Relaxed structures from a DFT study of Pt on Al's site in GaAl7N8 (Cm)

They can include metastable forms and reference structures, such as a clean host or a free molecule. Learned potentials proposed many of the starting structures, and made any amorphous part.

A periodic cell (Al27Ga4N32Pt, charge -3), relaxed in r2SCAN:
64
Lattice="-5.0094 -6.2314 -5.3961 5.0094 -6.2314 5.3961 -5.0098 -6.2314 5.3975" pbc="T T T"
Ga -5.004 -6.237 -5.375
Al -4.965 -7.798 -2.662
N -4.387 -9.382 -1.814
N -4.788 -6.229 -1.763
Al -2.465 -3.163 -1.789
Al -2.477 -9.3 -1.744
Pt -2.231 -6.799 -1.495
Ga -5.016 -9.358 0.019
Al 0.011 -9.368 0.036
N -6.96 -9.338 0.023
Al -4.985 -6.24 0.041
N -1.895 -3.118 0.028
Al 0.008 -3.144 0.02
N -1.868 -9.46 0.074
N -1.864 -6.147 0.465
N -4.382 -10.963 0.914
Al -2.503 -10.956 0.932
N 0.646 -10.898 0.942
Al -2.491 -7.819 0.858
N 0.63 -7.849 0.948
N 0.636 -4.64 0.948
N 0.609 -1.605 0.918
Al -7.476 -10.927 0.955
N -4.402 -7.786 0.97
Al -2.524 -4.602 1.006
N -6.784 -14.394 2.384
N -6.801 -10.757 2.624
N -1.887 -14.082 2.696
Al -4.99 -10.931 2.721
N -1.891 -10.888 2.681
Al 0.018 -10.915 2.722
Al -5.013 -7.806 2.735
N -1.9 -7.833 2.731
Al -0.01 -7.813 2.709
Al -0.002 -4.684 2.713
Al -5.021 -13.995 2.759
N -1.897 -4.634 2.794
N -4.401 -15.588 3.646
Al -2.514 -15.562 3.643
Al -2.297 -12.471 3.632
N -4.215 -12.441 3.555
Al -2.515 -9.383 3.57
N 0.643 -9.354 3.577
N -4.402 -9.348 3.627
N 0.583 -6.253 3.609
Al 2.491 -6.25 3.625
N -4.379 -6.235 3.574
Al -2.478 -6.244 3.577
N -1.954 -9.412 5.332
Ga -5.029 -12.494 5.358
Ga -0.016 -9.344 5.413
Al 0.003 -6.255 5.415
N 3.066 -6.267 5.418
N -1.9 -6.247 5.382
N -1.902 -12.478 5.505
Al -2.518 -7.834 6.211
N 0.644 -7.761 6.326
Al 2.517 -7.811 6.329
Al -2.496 -14.031 6.357
Al -2.494 -10.911 6.353
N 0.597 -10.915 6.37
Al -0.026 -10.892 8.142
N -1.897 -14.015 8.153
N -1.91 -10.951 8.162

A periodic cell (Al27Ga4N32Pt, charge -3), relaxed in r2SCAN:
64
Lattice="-5.0094 -6.2314 -5.3961 5.0094 -6.2314 5.3961 -5.0098 -6.2314 5.3975" pbc="T T T"
Al -5.007 -7.816 -2.728
N -4.981 -6.216 -1.898
Al -7.499 -9.344 -1.819
N -4.362 -9.345 -1.843
Al -2.454 -9.264 -1.807
Al -2.454 -3.166 -1.809
Pt -2.888 -6.222 -1.386
Ga -9.981 -12.448 0.016
Al -4.981 -12.448 -0.01
N -1.914 -12.446 0.003
N -6.927 -9.322 -0.039
Ga -4.99 -9.327 -0.001
N -1.854 -9.331 -0.003
Al -4.9 -6.218 -0.013
N -1.856 -3.101 -0.002
N -1.638 -6.215 0.313
Al -2.49 -7.742 0.842
Al -2.489 -4.69 0.844
Al -7.46 -10.888 0.918
N -4.346 -10.93 0.881
Al -2.475 -10.87 0.879
N 0.654 -10.849 0.904
N 0.712 -7.839 0.942
N 0.709 -4.592 0.943
N 0.655 -1.584 0.905
N -4.4 -7.776 0.989
N -6.746 -14.191 2.56
N -1.912 -14.081 2.642
N -1.915 -10.812 2.643
N -6.75 -10.707 2.563
Al -4.946 -13.992 2.692
Al -4.95 -10.901 2.692
Al 0 -10.849 2.666
Al -4.998 -7.789 2.742
N -1.873 -7.783 2.705
Al 0.022 -7.772 2.682
Al 0.021 -4.657 2.684
N -1.875 -4.648 2.703
N -4.24 -12.446 3.538
N 0.646 -9.32 3.55
N -4.369 -15.566 3.619
Al -2.255 -12.447 3.582
N -4.37 -9.329 3.621
Al -2.491 -9.318 3.578
N -4.355 -6.216 3.572
Al -2.455 -6.216 3.57
N 0.614 -6.215 3.584
Al 2.52 -6.215 3.6
Al -4.961 -15.545 5.398
Ga -4.828 -12.446 5.381
Al -4.962 -9.349 5.399
N -1.917 -9.343 5.357
Ga 0.02 -9.335 5.392
N -1.873 -6.215 5.376
N -1.867 -12.447 5.468
Al -2.423 -14.017 6.33
Al -2.426 -10.878 6.33
Al -2.45 -7.775 6.312
Al 2.535 -7.792 6.274
N 0.665 -7.735 6.277
N 0.607 -10.888 6.383
N -1.875 -13.989 8.143
N -1.876 -10.904 8.143
Al 0.01 -10.876 8.137

A periodic cell (Al55Ga8N64Pt, charge +1, atomic moments summing to 1.6 μB), relaxed in r2SCAN:
128
Lattice="-10.0192 -6.2314 0.0014 10.0192 -6.2314 -0.0014 -0.0004 -6.2314 10.7936" pbc="T T T"
N -1.904 -9.351 0.007
Al -0.002 -9.344 0.002
Ga -0.003 -6.231 0
N 3.102 -6.231 0.004
Al 5.008 -6.231 0.004
N 8.057 -6.232 -0.002
N -1.904 -3.113 0.007
Al -0.002 -3.118 0.001
Al 2.495 -10.896 0.848
Al -7.525 -7.798 0.849
Al -2.505 -10.905 0.907
N 0.613 -10.875 0.923
N -4.386 -7.758 0.91
Al -2.496 -7.793 0.899
N 0.605 -7.822 0.93
Al 2.502 -7.781 0.907
N 5.623 -7.756 0.927
Al 7.514 -7.79 0.905
N -4.386 -4.704 0.909
Al -2.496 -4.67 0.899
Al 2.502 -4.681 0.907
N 5.623 -4.706 0.927
N 0.605 -4.639 0.93
N 0.613 -1.588 0.923
N 3.157 -10.749 2.602
N -6.863 -7.946 2.603
N -1.888 -10.909 2.708
Al -0.002 -10.866 2.686
Al -4.962 -7.826 2.679
N -1.919 -7.791 2.707
Al -0.012 -7.784 2.704
N 3.107 -7.764 2.702
Al 5.005 -7.777 2.701
N 8.131 -7.786 2.707
N -1.92 -4.673 2.707
Al -0.013 -4.68 2.704
N 3.108 -4.699 2.701
Al 5.005 -4.686 2.7
Al -4.962 -4.638 2.679
Al -0.002 -1.598 2.686
Al -2.498 -12.463 3.604
N 0.549 -12.464 3.623
Pt 2.577 -12.464 3.62
Al -7.515 -9.404 3.61
N -4.409 -9.363 3.604
Al -2.508 -9.354 3.604
N 0.618 -9.34 3.569
Al 2.505 -9.291 3.609
N 5.61 -9.332 3.603
Al 7.511 -9.341 3.603
N -4.453 -6.232 3.566
Al -2.506 -6.232 3.603
N 0.577 -6.232 3.602
Al 2.483 -6.231 3.599
N 5.635 -6.232 3.566
N 0.618 -3.124 3.569
N -1.903 -12.463 5.403
Ga 5.045 -12.462 5.445
N -6.917 -9.352 5.401
Al -5.006 -9.356 5.402
Ga 10.003 -9.351 5.406
N -1.961 -9.349 5.402
Ga -0.016 -9.342 5.407
N 3.102 -9.342 5.4
Al 5.013 -9.338 5.401
N 8.058 -9.346 5.401
N -1.925 -6.231 5.4
Al -0.009 -6.231 5.402
N 3.046 -6.232 5.397
Ga 4.999 -6.231 5.399
Al -0.013 -12.463 5.462
N 3.073 -12.463 5.588
Al -2.509 -14.02 6.313
N 0.607 -13.996 6.335
Al -7.52 -10.911 6.309
N -4.399 -10.876 6.323
Al -2.509 -10.906 6.313
N 0.607 -10.929 6.334
N 5.622 -10.861 6.327
Al 7.517 -10.903 6.312
N -4.398 -7.833 6.328
Al -2.502 -7.792 6.314
N 0.604 -7.755 6.324
Al 2.499 -7.783 6.308
N 5.62 -7.818 6.322
N 0.604 -4.707 6.324
Al 2.485 -14.078 6.352
Al 2.485 -10.848 6.352
Al -5.01 -14.021 8.101
N -1.903 -14.018 8.104
Al -0.009 -14.022 8.116
N 3.111 -14.034 8.117
Al 5.01 -14.026 8.11
N -6.912 -10.902 8.097
Al -5.01 -10.904 8.101
N -1.903 -10.909 8.103
Al -0.009 -10.904 8.116
N 3.111 -10.892 8.117
Al 5.009 -10.899 8.11
N 8.117 -10.91 8.101
Al 10.015 -10.908 8.103
N -1.903 -7.785 8.102
Al -0.005 -7.786 8.105
N 3.107 -7.793 8.096
Al -2.492 -15.58 8.999
N 0.587 -15.581 8.999
Al 2.489 -15.584 8.989
Al -7.501 -12.463 8.986
N -4.421 -12.463 8.994
Al -2.518 -12.463 8.993
N 0.624 -12.463 8.959
Al 2.52 -12.463 9
N 5.596 -12.463 8.995
Al 7.5 -12.463 8.991
N -4.385 -9.35 8.958
Al -2.492 -9.346 8.998
N 0.587 -9.345 8.999
Al 2.489 -9.342 8.989
N 5.634 -9.344 8.957
N 0.622 -6.231 8.962
N 3.051 -15.565 10.777
Ga 5.006 -15.571 10.787
N -6.912 -12.463 10.79
Al -5.001 -12.463 10.789
N -1.956 -12.463 10.792
Ga 10.002 -12.462 10.788
N 3.051 -9.361 10.777
Ga 5.006 -9.354 10.787

A periodic cell (Al55Ga8N64Pt, charge +3), relaxed in r2SCAN:
128
Lattice="-10.0192 -6.2314 0.0014 10.0192 -6.2314 -0.0014 -0.0004 -6.2314 10.7936" pbc="T T T"
N -1.903 -9.352 0.003
N 3.063 -9.338 0.001
N 3.107 -6.231 0.004
Al 5.016 -6.231 0.001
N -1.903 -3.111 0.003
N 3.062 -3.124 0.001
Al 2.472 -10.906 0.798
Al -7.546 -7.788 0.801
Al -2.507 -10.905 0.897
N 0.615 -10.875 0.916
N -4.393 -7.757 0.91
Al -2.488 -7.794 0.89
N 0.607 -7.823 0.924
Al 2.497 -7.776 0.901
N 5.624 -7.756 0.926
Al 7.513 -7.789 0.896
N -4.393 -4.705 0.91
Al -2.488 -4.669 0.889
Al 2.497 -4.685 0.901
N 5.624 -4.705 0.926
N 0.607 -4.639 0.925
N 0.615 -1.587 0.916
N -1.889 -10.913 2.705
N 3.148 -10.854 2.66
Al -0.019 -10.841 2.661
N -6.871 -7.839 2.664
Al -4.889 -7.814 2.687
N -1.92 -7.797 2.701
Al -0.014 -7.779 2.693
N 3.11 -7.783 2.695
Al 5.011 -7.776 2.694
N 8.131 -7.781 2.704
N -1.92 -4.666 2.701
Al -0.014 -4.684 2.693
N 3.11 -4.679 2.695
Al 5.011 -4.685 2.694
Al -4.888 -4.648 2.686
Al -0.019 -1.622 2.662
Al -2.507 -12.463 3.6
N 0.608 -12.463 3.603
Pt 2.612 -12.461 3.601
Al -7.538 -9.438 3.639
N -4.416 -9.36 3.601
Al -2.505 -9.357 3.602
N 0.618 -9.342 3.563
Al 2.482 -9.255 3.637
N 5.603 -9.334 3.6
Al 7.514 -9.337 3.601
N -4.417 -6.231 3.567
Al -2.463 -6.231 3.6
N 0.579 -6.231 3.597
Al 2.485 -6.231 3.593
N 5.628 -6.231 3.561
N 0.617 -3.12 3.564
N -1.895 -12.463 5.39
N -6.914 -9.35 5.398
Al -4.999 -9.361 5.404
N -1.963 -9.352 5.397
Ga 9.996 -9.356 5.405
Ga -0.023 -9.338 5.407
N 3.105 -9.345 5.396
Al 5.02 -9.332 5.403
N 8.056 -9.343 5.396
Ga -4.884 -6.231 5.443
N -1.92 -6.231 5.402
Al -0.003 -6.231 5.402
N 3.046 -6.232 5.387
Ga 5 -6.231 5.396
Al -0.022 -12.463 5.48
N 3.093 -12.464 5.467
Al -2.509 -14.019 6.312
N 0.614 -13.994 6.325
Al -7.518 -10.92 6.313
N -4.398 -10.878 6.319
Al -2.509 -10.906 6.312
N 0.614 -10.931 6.325
N 5.626 -10.857 6.327
Al 7.534 -10.899 6.316
N -4.392 -7.837 6.328
Al -2.485 -7.795 6.317
N 0.609 -7.757 6.319
Al 2.501 -7.774 6.312
N 5.621 -7.815 6.317
N 0.609 -4.704 6.319
Al 2.473 -14.112 6.361
Al 2.474 -10.815 6.361
Al -5.003 -14.02 8.099
N -1.899 -14.017 8.097
Al -0.009 -14.021 8.117
N 3.121 -14.019 8.103
Al -10.019 -10.908 8.104
N -6.906 -10.898 8.096
Al -5.003 -10.905 8.099
N -1.899 -10.909 8.097
Al -0.009 -10.904 8.117
N 3.12 -10.907 8.102
Al 5.025 -10.902 8.114
N 8.123 -10.908 8.1
Al -4.993 -7.792 8.115
N -1.896 -7.786 8.102
Al 0 -7.787 8.102
N 3.113 -7.797 8.095
Al -2.487 -15.579 8.993
N 0.598 -15.579 8.994
Al 2.494 -15.585 8.987
Al -7.497 -12.463 8.97
N -4.419 -12.463 8.99
Al -2.515 -12.463 8.986
N 0.626 -12.463 8.956
Al 2.515 -12.462 9.005
N 5.602 -12.463 8.995
Al 7.507 -12.463 8.987
N -4.383 -9.35 8.957
Al -2.487 -9.347 8.993
N 0.598 -9.347 8.995
Al 2.495 -9.342 8.988
N 5.636 -9.344 8.956
N 0.631 -6.231 8.959
Al -0.006 -15.569 10.783
N -6.907 -12.463 10.788
Al -4.992 -12.463 10.778
N -1.959 -12.463 10.788
Ga -0.006 -12.462 10.789
N 8.058 -12.463 10.791
Ga 9.993 -12.463 10.774
Al -0.005 -9.356 10.783
Ga 5.02 -9.358 10.783
Ga -4.998 -9.336 10.784

A periodic cell (Al55Ga8N64Pt, charge -1, atomic moments summing to 1.6 μB), relaxed in r2SCAN:
128
Lattice="-10.0192 -6.2314 0.0014 10.0192 -6.2314 -0.0014 -0.0004 -6.2314 10.7936" pbc="T T T"
Ga -0.006 -12.463 0.011
Ga -5.016 -9.334 0.003
Al 0.014 -9.348 0.003
Al -4.989 -6.231 0.007
Ga 0.018 -6.231 0.001
N 3.106 -6.231 0.001
N 8.056 -6.231 -0.002
Ga -5.016 -3.128 0.003
Al 0.014 -3.115 0.003
Al -2.52 -10.895 0.896
N 0.614 -10.871 0.928
Al 2.519 -10.914 0.914
Al -7.501 -7.78 0.915
N -4.351 -7.754 0.909
Al -2.471 -7.792 0.904
N 0.631 -7.823 0.924
Al 2.529 -7.792 0.914
N 5.611 -7.759 0.913
Al 7.499 -7.8 0.895
N -4.351 -4.709 0.909
Al -2.471 -4.671 0.903
Al 2.529 -4.67 0.914
N 5.611 -4.703 0.913
N 0.631 -4.639 0.924
N 0.614 -1.591 0.927
N 3.237 -10.776 2.613
N -6.784 -7.918 2.615
Al -4.984 -10.904 2.711
N -1.948 -10.859 2.675
Al -0.052 -10.873 2.692
Al -4.957 -7.783 2.698
N -1.873 -7.79 2.702
Al 0.023 -7.789 2.704
N 3.128 -7.774 2.708
Al 5.035 -7.789 2.709
N 8.071 -7.836 2.673
Al -4.956 -4.68 2.698
N -1.874 -4.673 2.701
Al 0.023 -4.673 2.704
N 3.129 -4.689 2.708
Al -0.052 -1.591 2.692
Pt 2.181 -12.462 3.542
Al -2.408 -12.463 3.604
N 0.099 -12.463 3.631
Al 2.542 -9.36 3.59
Al 7.509 -9.36 3.599
Al -7.478 -9.334 3.592
N -4.394 -9.345 3.613
Al -2.511 -9.334 3.6
N 0.634 -9.345 3.558
N 5.625 -9.348 3.611
N -4.332 -6.231 3.561
Al -2.453 -6.231 3.6
N 0.607 -6.231 3.6
Al 2.514 -6.231 3.596
N 5.67 -6.231 3.559
N 0.634 -3.117 3.558
Ga 0.006 -15.57 5.393
Ga -4.991 -12.463 5.388
N -1.946 -9.35 5.401
Ga 0.006 -9.355 5.393
Al 5.018 -9.359 5.399
N -6.908 -9.348 5.402
Al -5.002 -9.335 5.4
N 3.112 -9.347 5.401
N 8.074 -9.344 5.401
Ga -4.986 -6.231 5.382
N -1.877 -6.232 5.406
Al 0.026 -6.231 5.402
N 3.066 -6.232 5.397
N -1.972 -12.463 5.465
Al -0.071 -12.463 5.457
N 3.138 -12.463 5.519
Al -2.525 -14.029 6.322
N 0.608 -13.985 6.334
Al 2.507 -14.021 6.294
Al -7.499 -10.901 6.302
N -4.412 -10.863 6.329
Al -2.525 -10.896 6.322
N 0.608 -10.94 6.333
Al 2.507 -10.905 6.294
N 5.652 -10.869 6.325
Al 7.535 -10.907 6.305
N -4.368 -7.824 6.326
Al -2.485 -7.787 6.306
N 0.624 -7.76 6.323
Al 2.52 -7.793 6.3
N 5.607 -7.831 6.328
N 0.624 -4.702 6.323
Al -5.009 -14.024 8.105
N -1.898 -14.022 8.108
Al 0.002 -14.022 8.108
N 3.113 -14.032 8.101
Al -10.008 -10.908 8.102
N -6.907 -10.903 8.1
Al -5.009 -10.901 8.105
N -1.897 -10.905 8.108
Al 0.002 -10.904 8.107
N 3.113 -10.894 8.1
Al 5.012 -10.903 8.09
N 8.131 -10.91 8.102
Al -5.007 -7.791 8.092
N -1.889 -7.785 8.103
Al 0.011 -7.786 8.101
N 3.113 -7.792 8.098
Al -2.486 -15.581 8.998
N 0.595 -15.58 8.997
Al 2.499 -15.579 8.987
Al -7.493 -12.463 8.997
N -4.412 -12.463 8.994
Al -2.508 -12.463 8.994
N 0.633 -12.463 8.957
Al 2.531 -12.463 8.987
N 5.605 -12.463 8.988
Al 7.509 -12.463 8.989
N -4.381 -9.344 8.959
Al -2.486 -9.346 8.997
N 0.595 -9.346 8.996
Al 2.499 -9.347 8.987
N 5.638 -9.35 8.957
N 0.629 -6.231 8.964
N -1.892 -15.581 10.79
N 3.052 -15.579 10.777
N -6.899 -12.463 10.788
N -1.932 -12.463 10.788
Al 5.008 -12.462 10.788
N -1.891 -9.345 10.79
N 3.051 -9.346 10.777

A periodic cell (Al55Ga8N64Pt, charge -3), relaxed in r2SCAN:
128
Lattice="-10.0192 -6.2314 0.0014 10.0192 -6.2314 -0.0014 -0.0004 -6.2314 10.7936" pbc="T T T"
Ga 4.984 -9.366 0.018
Ga -5.053 -9.316 0.022
Al -5 -6.237 0.014
N 3.103 -6.23 0.004
Al 5.005 -6.229 0.005
Ga 10 -6.238 0.01
Al -2.524 -10.886 0.898
N 0.6 -10.869 0.906
Al -2.454 -7.793 0.896
N 0.632 -7.829 0.925
Al 2.539 -7.802 0.922
N 5.62 -7.761 0.917
Al 7.522 -7.806 0.911
N -4.314 -7.748 0.894
N -4.358 -4.718 0.912
Al -2.487 -4.682 0.904
N 0.626 -4.65 0.918
Al 2.534 -4.651 0.929
N 5.603 -4.693 0.916
N 0.552 -1.625 0.856
Al 2.507 -10.948 0.966
Al -7.558 -7.726 0.985
N -6.646 -8.091 2.525
N 3.229 -10.689 2.598
Al -4.987 -10.896 2.726
Al -0.007 -10.871 2.689
Al 5.014 -10.903 2.705
N -1.927 -10.836 2.653
Al -9.93 -7.772 2.714
Al -4.901 -7.799 2.697
N -1.868 -7.785 2.702
Al 0.029 -7.792 2.707
Al 5.048 -7.782 2.72
N 8.127 -7.84 2.67
N 3.138 -7.746 2.716
N -1.883 -4.687 2.693
Al 0.009 -4.697 2.695
N 3.124 -4.691 2.725
Pt 2.144 -12.822 3.338
Al -2.303 -12.459 3.597
N -4.347 -9.357 3.634
Al 2.555 -9.354 3.589
Al -7.515 -9.273 3.604
Al -2.484 -9.345 3.602
N 0.645 -9.33 3.562
N 5.648 -9.343 3.617
Al 7.535 -9.348 3.587
N -4.335 -6.226 3.568
Al -2.466 -6.228 3.603
N 0.607 -6.244 3.603
Al 2.519 -6.218 3.599
N 5.713 -6.225 3.56
N 0.593 -3.187 3.562
N 0.062 -12.381 3.665
Ga -4.972 -12.46 5.378
Ga 4.979 -12.462 5.383
N -6.901 -9.355 5.416
N -1.928 -9.35 5.408
Ga 0.023 -9.362 5.392
Al 5.023 -9.357 5.396
Ga -10.012 -9.343 5.386
Al -5.002 -9.335 5.398
N 3.117 -9.336 5.412
N 8.073 -9.348 5.404
N -1.874 -6.233 5.407
Al 0.028 -6.232 5.401
N 3.073 -6.23 5.404
N -1.958 -12.464 5.486
Al -0.031 -12.455 5.455
N 3.136 -12.449 5.607
Al -2.519 -14.027 6.32
N 0.6 -13.997 6.34
Al 2.505 -14 6.268
Al -7.494 -10.897 6.302
N -4.404 -10.862 6.336
Al -2.518 -10.901 6.32
N 0.62 -10.93 6.345
Al 2.522 -10.912 6.301
N 5.653 -10.864 6.329
Al 7.526 -10.908 6.301
N -4.362 -7.829 6.327
Al -2.489 -7.789 6.303
N 0.627 -7.757 6.326
Al 2.527 -7.79 6.303
N 5.612 -7.829 6.334
N 0.626 -4.708 6.326
N -1.9 -14.026 8.114
Al 0.003 -14.028 8.103
N 3.102 -14.046 8.111
N -6.911 -10.909 8.101
Al -5.016 -10.902 8.106
N -1.9 -10.905 8.111
Al 0.004 -10.906 8.101
N 3.109 -10.874 8.126
Al 4.999 -10.899 8.09
N 8.125 -10.913 8.1
Al -5.025 -7.793 8.084
N -1.894 -7.785 8.104
Al 0.007 -7.789 8.101
N 3.107 -7.787 8.101
Al 5.005 -7.794 8.107
Al 0.007 -4.679 8.098
Al -2.496 -15.583 9
N 0.591 -15.585 8.989
Al 2.498 -15.583 8.993
Al -7.499 -12.463 9.007
N -4.411 -12.463 8.994
Al -2.51 -12.465 8.995
N 0.63 -12.468 8.951
Al 2.535 -12.463 8.982
N 5.592 -12.463 8.989
Al 7.495 -12.465 8.989
N 0.583 -9.353 8.982
N -4.393 -9.345 8.962
Al -2.502 -9.347 8.998
Al 2.49 -9.339 9.002
N 5.631 -9.348 8.966
N 0.621 -6.231 8.957
N -1.884 -15.579 10.781
Al 0.021 -15.586 10.789
N 3.037 -15.59 10.775
N -6.895 -12.461 10.776
N -1.918 -12.464 10.783
Ga 0.032 -12.469 10.791
N 8.037 -12.459 10.786
N -1.913 -9.364 10.782
Al -0.009 -9.368 10.778
N 3.025 -9.327 10.778

A periodic cell (Al55Ga8N64Pt, charge -2, atomic moments summing to 0.8 μB), relaxed in r2SCAN:
128
Lattice="-10.0192 -6.2314 0.0014 10.0192 -6.2314 -0.0014 -0.0004 -6.2314 10.7936" pbc="T T T"
Ga 4.985 -9.366 0.013
Ga -5.034 -9.328 0.014
Al -4.995 -6.231 0.008
Ga 0.023 -6.231 0.003
N 3.103 -6.231 0.01
Al 5.006 -6.231 -0.001
Ga 10.001 -6.231 -0.001
Al 2.488 -10.956 0.949
Al -2.519 -10.891 0.898
N 0.581 -10.858 0.892
Al -2.472 -7.789 0.904
N 0.631 -7.822 0.923
Al 2.532 -7.803 0.92
N 5.609 -7.762 0.915
Al 7.5 -7.803 0.897
N -4.346 -7.749 0.91
N -4.346 -4.713 0.909
Al -2.472 -4.674 0.904
Al 2.532 -4.66 0.92
N 5.609 -4.701 0.915
N 0.631 -4.64 0.923
N 0.581 -1.605 0.892
Al -7.532 -7.739 0.951
N 3.262 -10.75 2.6
N -6.757 -7.946 2.601
Al -4.977 -10.906 2.716
N -1.935 -10.853 2.669
Al -0.018 -10.894 2.681
Al -4.951 -7.782 2.703
N -1.871 -7.787 2.703
Al 0.026 -7.792 2.703
N 3.133 -7.774 2.717
Al 5.041 -7.789 2.715
N 8.084 -7.842 2.667
Al -4.951 -4.682 2.703
N -1.871 -4.676 2.703
Al 0.026 -4.67 2.703
N 3.134 -4.69 2.717
Al -0.018 -1.569 2.681
Pt 2.117 -12.464 3.328
Al -2.36 -12.463 3.605
Al 2.548 -9.374 3.595
Al 7.517 -9.356 3.597
Al -7.471 -9.321 3.596
N -4.385 -9.348 3.618
Al -2.502 -9.338 3.599
N 0.639 -9.345 3.554
N 5.634 -9.346 3.616
N -4.332 -6.232 3.574
Al -2.458 -6.231 3.606
N 0.609 -6.231 3.598
Al 2.517 -6.232 3.598
N 5.69 -6.232 3.56
N 0.639 -3.118 3.555
N 0.055 -12.463 3.662
Ga 0.01 -15.564 5.389
Ga -4.982 -12.463 5.386
Ga 4.981 -12.462 5.393
Ga 0.01 -9.36 5.388
Al 5.017 -9.363 5.401
N -6.907 -9.346 5.41
Al -5.002 -9.331 5.403
N -1.943 -9.35 5.403
N 3.113 -9.348 5.409
N 8.076 -9.344 5.401
N -1.873 -6.231 5.409
Al 0.029 -6.231 5.4
N 3.071 -6.232 5.4
N -1.971 -12.462 5.481
Al -0.055 -12.462 5.473
N 3.131 -12.462 5.613
Al -2.525 -14.029 6.324
N 0.608 -13.992 6.343
Al 2.513 -14.006 6.308
Al -7.499 -10.899 6.3
N -4.412 -10.862 6.332
Al -2.525 -10.896 6.324
N 0.607 -10.933 6.343
Al 2.513 -10.919 6.308
N 5.653 -10.866 6.33
Al 7.528 -10.907 6.303
N -4.367 -7.827 6.331
Al -2.491 -7.786 6.304
N 0.624 -7.761 6.321
Al 2.521 -7.795 6.299
N 5.607 -7.832 6.33
N 0.623 -4.701 6.32
N 3.104 -14.051 8.13
N -1.902 -14.023 8.113
Al -0.001 -14.021 8.108
Al 4.998 -14.023 8.091
Al -10.014 -10.906 8.098
N -6.91 -10.906 8.098
Al -5.013 -10.9 8.107
N -1.902 -10.903 8.113
Al 0 -10.904 8.108
N 3.104 -10.875 8.13
Al 4.998 -10.902 8.091
N 8.125 -10.908 8.102
N -1.895 -7.786 8.103
Al 0.005 -7.788 8.097
N 3.11 -7.788 8.097
Al 5.006 -7.794 8.105
Al -2.5 -15.58 8.999
N 0.586 -15.579 8.992
Al 2.492 -15.591 9.003
Al -7.499 -12.463 8.996
N -4.413 -12.463 8.992
Al -2.511 -12.463 8.996
N 0.632 -12.463 8.957
Al 2.535 -12.463 8.991
N 5.596 -12.463 8.99
Al 7.499 -12.463 8.987
N -4.392 -9.345 8.965
Al -2.5 -9.346 8.999
N 0.586 -9.347 8.992
Al 2.492 -9.335 9.004
N 5.628 -9.35 8.964
N 0.622 -6.231 8.953
N -1.902 -15.574 10.786
Al 0.001 -15.57 10.787
N 3.036 -15.6 10.791
N -6.895 -12.463 10.772
N -1.928 -12.463 10.787
N 8.042 -12.463 10.787
N -1.902 -9.351 10.786
Al 0.001 -9.355 10.787
N 3.036 -9.327 10.791
